Relaxed structures: PbI2 on MoSi2N4

In the stack, the two sheets are strained by up to about 3% to share a cell.

The stack (I6Mo7N28Pb3Si14), relaxed in r2SCAN+rVV10:
58
Lattice="7.779 0 0 -3.8895 6.7368 0 0 0 28.2427" pbc="T T F"
N 1.667 0.321 7.028
N 6.668 1.283 7.028
N 3.889 2.245 7.028
N 1.111 3.208 7.028
N -1.667 4.17 7.027
N 3.334 5.133 7.028
N 0.555 6.095 7.028
Si 3.334 0.642 7.505
Si 0.555 1.604 7.507
Si 5.556 2.566 7.505
Si 2.778 3.529 7.505
Si 0 4.491 7.506
Si -2.778 5.453 7.507
Si 2.222 6.416 7.507
N 3.334 0.641 9.244
N 0.555 1.604 9.245
N 5.557 2.566 9.244
N 2.778 3.529 9.244
N 0 4.491 9.244
N -2.778 5.454 9.245
N 2.223 6.416 9.245
Mo 0 0 10.48
Mo 5.001 0.962 10.48
Mo 2.223 1.925 10.48
Mo -0.556 2.887 10.479
Mo 4.445 3.85 10.48
Mo 1.667 4.812 10.479
Mo -1.111 5.775 10.479
N 3.334 0.642 11.715
N 0.556 1.603 11.714
N 5.556 2.566 11.713
N 2.779 3.529 11.714
N 0 4.492 11.712
N -2.779 5.455 11.715
N 2.223 6.416 11.716
Si 0 4.491 13.446
Si 3.334 0.642 13.454
Si 0.554 1.605 13.452
Si 5.556 2.566 13.451
Si 2.779 3.529 13.453
Si -2.777 5.455 13.453
Si 2.223 6.415 13.454
N 1.667 0.322 13.931
N 6.668 1.283 13.929
N 3.89 2.246 13.933
N 1.11 3.21 13.921
N -1.665 4.17 13.919
N 3.335 5.132 13.932
N 0.554 6.094 13.926
I 5.497 0.17 17.442
I 1.609 2.412 17.444
I -2.286 4.665 17.445
Pb 0.311 0.17 19.358
Pb 4.199 2.415 19.36
Pb 0.31 4.662 19.359
I 2.904 0.17 21.274
I -0.987 2.417 21.275
I 2.902 4.66 21.274
